Relaxed surfaces of PtP3Pr4 (Pm-3m)

Miller indices refer to the conventional cell with roughly a = 6.0 Å. A slab's termination, or an adsorbate's site, needn't be the most stable one. Unless it was free, the lattice is the bulk crystal's, which may come from another functional.

A (100) slab (6 P, 8 Pr and 2 Pt atoms), relaxed in RPBE with the first 8 atoms held:
16
Lattice="6.0258 0 0 0 6.0258 0 0 0 24.5987" pbc="T T F"
Pt 0 0 10.793
Pr 3.013 0 10.793
Pr 0 3.013 10.793
P 3.013 3.013 10.793
Pr 0 0 13.806
P 3.013 0 13.806
P 0 3.013 13.806
Pr 3.013 3.013 13.806
Pr 0 0 7.833
P 3.013 0 7.797
P 0 3.013 7.797
Pr 3.013 3.013 7.899
Pr 3.013 0 16.672
Pr 0 3.013 16.672
Pt 0 0 16.788
P 3.013 3.013 16.818

A (100) slab (6 P, 8 Pr and 2 Pt atoms), relaxed in RPBE with the first 8 atoms held:
16
Lattice="6.0258 0 0 0 6.0258 0 0 0 24.5987" pbc="T T F"
P 3.013 3.013 6.531
Pt 0 0 6.561
Pr 3.013 0 6.677
Pr 0 3.013 6.677
Pr 0 0 9.543
P 3.013 0 9.543
P 0 3.013 9.543
Pr 3.013 3.013 9.543
Pt 0 0 12.556
Pr 3.013 0 12.601
Pr 0 3.013 12.601
P 3.013 3.013 12.558
Pr 0 0 15.521
Pr 3.013 3.013 15.466
P 3.013 0 15.58
P 0 3.013 15.58

A (100) slab with H added as an adsorbate (1 H, 6 P, 8 Pr and 2 Pt atoms), relaxed in RPBE with the first 8 atoms held:
17
Lattice="6.0258 0 0 0 6.0258 0 0 0 24.5987" pbc="T T F"
P 3.013 0 6.547
P 0 3.013 6.547
Pr 0 0 6.583
Pr 3.013 3.013 6.649
Pt 0 0 9.543
Pr 3.013 0 9.543
Pr 0 3.013 9.543
P 3.013 3.013 9.543
P 0.009 3.034 12.566
Pr 3.016 3.01 12.56
P 2.992 6.017 12.566
Pr 5.997 0.029 12.709
Pr 0.029 2.92 15.464
P 3.079 2.947 15.506
Pr 3.106 5.997 15.464
Pt 0.091 5.935 15.771
H 0.955 5.07 16.985

A (100) slab with H added as an adsorbate (1 H, 6 P, 8 Pr and 2 Pt atoms), relaxed in RPBE with the first 8 atoms held:
17
Lattice="6.0258 0 0 0 6.0258 0 0 0 24.5987" pbc="T T F"
P 3.013 0 6.547
P 0 3.013 6.547
Pr 0 0 6.583
Pr 3.013 3.013 6.649
Pt 0 0 9.543
Pr 3.013 0 9.543
Pr 0 3.013 9.543
P 3.013 3.013 9.543
P 0 3.041 12.566
Pr 3.013 3.012 12.564
P 3.013 6.021 12.573
Pr 0 0.035 12.683
Pr 0 2.896 15.482
P 3.013 2.963 15.53
Pr 3.013 6 15.464
Pt 0 5.904 15.811
H 0 4.953 17.216

A (100) slab with CH3 added as an adsorbate (1 C, 3 H, 6 P, 8 Pr and 2 Pt atoms), relaxed in RPBE with the first 8 atoms held:
20
Lattice="6.0258 0 0 0 6.0258 0 0 0 24.5987" pbc="T T F"
P 3.013 0 6.547
P 0 3.013 6.547
Pr 0 0 6.583
Pr 3.013 3.013 6.649
Pt 0 0 9.543
Pr 3.013 0 9.543
Pr 0 3.013 9.543
P 3.013 3.013 9.543
P 3.012 0 12.575
P 0.003 3.013 12.575
Pr 3.015 3.013 12.562
Pr 6.023 0 12.685
Pr 3.071 0 15.46
Pr 6.025 3.013 15.457
P 3.02 3.013 15.555
Pt 0.035 0 16.036
C 0.323 0 18.153
H 0.88 0.887 18.497
H 0.88 5.138 18.497
H 5.378 0 18.674

A (100) slab (6 P, 8 Pr and 2 Pt atoms), relaxed in RPBE with the first 8 atoms held:
16
Lattice="6.0258 0 0 0 6.0258 0 0 0 24.5987" pbc="T T F"
P 3.013 0 6.547
P 0 3.013 6.547
Pr 0 0 6.583
Pr 3.013 3.013 6.649
Pt 0 0 9.543
Pr 3.013 0 9.543
Pr 0 3.013 9.543
P 3.013 3.013 9.543
Pr 3.013 3.013 12.54
P 3.015 0 12.565
P 0.001 3.013 12.565
Pr 0.003 0 12.674
Pr 3.018 0 15.421
Pr 0.003 3.013 15.421
P 3.015 3.013 15.567
Pt 0.004 0 15.662
